Relaxed structures from a DFT study of interstitial H next to interstitial N in HfO2 (P21/c)

They can include metastable forms and reference structures, such as a clean host or a free molecule. Learned potentials proposed many of the starting structures, and made any amorphous part.

A periodic cell (HHf48NO96, charge -1, net moment 1 μB), relaxed in HSE06:
146
Lattice="-4.2489 10.3633 -5.2169 4.2489 10.3633 5.2169 11.0918 -5.1816 -5.2374" pbc="T T T"
Hf 7.718 5.447 -8.994
O 6.173 6.473 -7.951
O 6.658 3.843 -7.76
O 6.629 9.002 -7.72
N 8.796 6.676 -7.531
H 9.408 7.434 -7.253
O 8.445 0.809 -7.024
O 3.359 6.051 -7.032
O 8.489 11.236 -7.048
Hf 5.106 4.966 -6.757
Hf 5.081 10.141 -6.754
Hf 7.31 2.378 -6.33
Hf 2.185 7.559 -6.306
Hf 7.269 7.532 -6.225
O 9.138 3.241 -6.098
O 9.03 -1.734 -6.031
O 3.897 3.467 -6.049
O -1.238 8.693 -5.993
O 3.888 8.653 -6.03
O 8.996 8.706 -5.953
O 8.085 5.561 -5.902
O 10.854 -3.911 -5.369
O 10.819 6.482 -5.355
O 0.639 11.623 -5.375
O 5.74 11.63 -5.352
O 10.848 11.641 -5.358
O 10.872 1.218 -5.339
O 5.738 1.253 -5.347
O 0.601 6.45 -5.334
O 5.648 6.462 -5.334
O 6.187 3.891 -5.139
O 1.08 9.112 -5.103
O 6.183 9.141 -5.122
O -2.083 11.976 -4.627
O 8.03 1.729 -4.412
O 2.91 6.922 -4.42
O 2.933 12.081 -4.436
O 8.035 12.12 -4.422
Hf 4.65 2.82 -4.15
Hf 9.785 2.761 -4.15
Hf -0.441 13.159 -4.193
Hf 4.643 13.165 -4.151
Hf 9.77 13.182 -4.153
Hf 9.768 -2.376 -4.137
O 7.873 7.232 -4.135
Hf -0.484 8.023 -4.101
Hf 4.652 7.982 -4.132
Hf 9.742 8.032 -4.098
Hf 6.985 5.419 -3.83
Hf 6.866 0.215 -3.713
Hf 11.999 0.189 -3.711
Hf 1.743 5.416 -3.704
Hf 11.967 5.402 -3.727
Hf 1.753 10.575 -3.689
Hf 6.877 10.591 -3.71
Hf 11.983 10.581 -3.716
Hf 6.873 15.758 -3.7
O 8.647 4.309 -3.457
O 8.585 -0.874 -3.434
O 3.458 4.32 -3.44
O 3.469 9.485 -3.405
O 8.66 9.639 -3.438
O 3.468 14.679 -3.429
O 8.59 14.68 -3.429
O -1.731 9.475 -3.344
O 5.302 1.331 -2.751
O 0.265 11.724 -2.759
O 10.429 1.31 -2.74
O 0.168 6.523 -2.721
O 5.315 6.51 -2.748
O 10.412 6.511 -2.735
O 5.306 11.705 -2.741
O 10.429 11.714 -2.737
O 5.298 16.883 -2.736
O 5.773 -1.334 -2.504
O 5.791 3.845 -2.541
O 10.916 3.834 -2.503
O 0.661 3.862 -2.521
O 0.626 9.045 -2.491
O 5.796 9.035 -2.517
O 10.897 9.022 -2.504
O 0.671 14.227 -2.503
O 5.774 14.22 -2.512
O 2.521 0.894 -1.9
O 7.611 0.865 -1.828
O 7.606 5.978 -1.814
O 2.498 6.082 -1.832
O 12.727 6.057 -1.835
O 2.527 11.244 -1.808
O 7.595 11.23 -1.8
O 2.506 16.445 -1.83
Hf 4.238 4.99 -1.578
Hf 4.213 -0.209 -1.547
Hf -0.903 4.959 -1.522
Hf 9.339 4.955 -1.538
Hf 4.224 10.14 -1.537
Hf -1.097 10.172 -1.46
Hf 9.331 10.171 -1.531
Hf -0.886 15.337 -1.512
Hf 4.213 15.34 -1.537
Hf 1.339 2.379 -1.147
Hf 6.445 2.379 -1.125
Hf 11.558 2.376 -1.103
Hf 6.463 7.526 -1.148
Hf 1.296 7.579 -1.098
Hf 11.554 7.553 -1.097
Hf 1.32 12.729 -1.106
Hf 6.435 12.751 -1.103
Hf 1.324 17.934 -1.094
O 8.18 8.619 -0.857
O 8.174 3.437 -0.833
O 3.042 3.498 -0.838
O 13.273 3.468 -0.829
O 3.025 8.651 -0.809
O 3.032 13.839 -0.817
O 4.876 6.44 -0.137
O 9.992 6.432 -0.127
O 4.867 11.623 -0.131
O 0.253 3.898 0.114
O 5.358 3.926 0.086
O 10.466 3.928 0.101
O 0.222 9.122 0.133
O 5.354 9.097 0.08
O 10.468 9.101 0.103
O 0.247 14.31 0.111
O 5.342 14.298 0.095
O 0.235 19.491 0.082
O 2.071 6.887 0.795
O 7.186 6.895 0.764
O 12.301 6.897 0.79
O 2.063 12.077 0.785
O 7.179 12.087 0.77
O 2.061 17.27 0.802
Hf 3.782 7.986 1.06
Hf 8.898 7.979 1.06
Hf 3.776 13.175 1.061
Hf 6.002 5.403 1.503
Hf 6.008 10.578 1.479
O 2.602 4.254 1.824
O 2.605 9.494 1.793
O 7.72 9.475 1.775
O 2.604 14.67 1.8
O 4.436 6.518 2.482
O 4.437 11.7 2.469
O 4.92 9.031 2.696
Hf 3.348 10.147 3.667

A periodic cell (HHf48NO96, charge -2), relaxed in HSE06:
146
Lattice="-4.2489 10.3633 -5.2169 4.2489 10.3633 5.2169 11.0918 -5.1816 -5.2374" pbc="T T T"
Hf 7.967 5.238 -8.985
O 6.191 6.506 -7.956
O 6.567 3.853 -7.735
O 6.681 9.021 -7.736
O 8.494 0.897 -7.06
O 8.563 6.041 -7.121
O 3.358 6.074 -7.051
O 8.485 11.241 -7.039
Hf 5.079 4.99 -6.778
Hf 5.095 10.117 -6.755
Hf 7.331 7.505 -6.376
Hf 7.397 2.451 -6.349
Hf 2.145 7.576 -6.302
O 9.034 8.628 -6.056
O 9.028 -1.722 -6.042
O 3.9 3.481 -6.037
O 3.916 8.632 -6.032
O 8.896 3.668 -5.683
O 10.866 -3.957 -5.38
O 5.783 1.294 -5.382
O 5.762 6.446 -5.357
O 10.822 11.592 -5.372
O 10.83 1.287 -5.341
O 0.637 6.398 -5.319
O 10.858 6.415 -5.33
O 5.745 11.607 -5.331
O 0.69 11.681 -5.347
O 6.206 3.944 -5.109
O 1.196 9.066 -5.104
O 6.243 9.091 -5.13
N -1.23 10.043 -4.738
O 8.091 6.84 -4.476
O 8.079 1.681 -4.436
O 2.962 6.877 -4.431
O 2.962 12.06 -4.421
O 8.054 12.071 -4.427
O -2.311 12.304 -4.328
Hf 4.666 2.811 -4.153
Hf 4.657 7.978 -4.164
Hf 9.769 7.974 -4.152
Hf -0.594 8.071 -4.189
Hf 9.806 -2.413 -4.141
Hf 9.751 2.81 -4.05
H -0.817 10.734 -4.129
Hf -0.483 13.208 -4.137
Hf 4.652 13.161 -4.129
Hf 9.767 13.179 -4.144
Hf 6.872 0.216 -3.696
Hf 11.983 0.229 -3.717
Hf 1.741 5.417 -3.704
Hf 6.885 5.387 -3.697
Hf 11.987 5.4 -3.695
Hf 1.749 10.565 -3.72
Hf 6.878 10.565 -3.709
Hf 11.979 10.58 -3.737
Hf 6.86 15.781 -3.691
O 8.605 -0.903 -3.414
O 3.471 4.304 -3.417
O 3.484 9.483 -3.42
O 8.59 9.468 -3.424
O 3.486 14.674 -3.435
O 8.549 14.664 -3.438
O 8.544 4.264 -3.267
O -1.992 8.83 -2.814
O 10.434 11.692 -2.773
O 10.434 1.316 -2.701
O 5.33 1.352 -2.745
O 0.201 6.533 -2.708
O 5.328 6.516 -2.747
O 10.415 6.515 -2.722
O 0.174 11.698 -2.735
O 5.318 11.687 -2.727
O 5.273 16.877 -2.716
O 5.784 -1.328 -2.504
O 0.663 3.858 -2.494
O 5.79 3.859 -2.502
O 10.899 3.852 -2.473
O 5.795 9.028 -2.512
O 10.903 9.028 -2.508
O 0.631 9.074 -2.491
O 0.654 14.192 -2.511
O 5.773 14.211 -2.494
O 2.477 0.96 -1.873
O 7.654 0.882 -1.825
O 2.513 6.072 -1.818
O 7.628 6.091 -1.8
O 12.728 6.053 -1.823
O 2.497 11.227 -1.822
O 7.633 11.241 -1.834
O 2.412 16.252 -1.808
Hf -0.898 4.988 -1.527
Hf 4.223 4.971 -1.546
Hf 9.33 4.975 -1.481
Hf 4.217 10.149 -1.544
Hf 9.359 10.17 -1.534
Hf -0.896 15.326 -1.526
Hf 4.205 15.325 -1.517
Hf 4.088 -0.229 -1.413
Hf -0.913 10.049 -1.438
Hf 1.334 17.869 -1.164
Hf 1.307 2.405 -1.07
Hf 6.451 2.366 -1.109
Hf 11.56 2.369 -1.077
Hf 1.31 7.554 -1.106
Hf 6.451 7.578 -1.087
Hf 11.561 7.566 -1.084
Hf 1.313 12.717 -1.1
Hf 6.45 12.746 -1.1
O 3.189 18.657 -1.118
O 3.043 3.484 -0.809
O 8.154 3.476 -0.766
O 13.266 3.472 -0.815
O 3.028 8.656 -0.818
O 8.158 8.676 -0.789
O 3.046 13.784 -0.819
O 4.874 6.456 -0.142
O 9.986 6.463 -0.095
O 4.873 11.622 -0.131
O 5.354 3.944 0.093
O 10.468 3.926 0.12
O 0.215 3.969 0.104
O 5.341 9.118 0.089
O 10.467 9.122 0.105
O 0.243 14.265 0.113
O 5.345 14.272 0.116
O 0.26 19.402 0.087
O 0.239 9.077 0.15
O 2.059 17.195 0.695
O 2.062 6.911 0.784
O 7.165 6.928 0.826
O 12.313 6.896 0.783
O 2.064 12.071 0.796
O 7.196 12.088 0.758
Hf 3.783 7.996 1.06
Hf 8.881 8.037 1.127
Hf 3.777 13.169 1.081
Hf 6.013 5.38 1.495
Hf 6.003 10.609 1.499
O 2.642 4.393 1.782
O 2.602 9.484 1.805
O 7.711 9.552 1.787
O 2.604 14.67 1.804
O 4.437 6.523 2.46
O 4.407 11.701 2.472
O 4.923 9.04 2.696
Hf 3.369 10.146 3.694
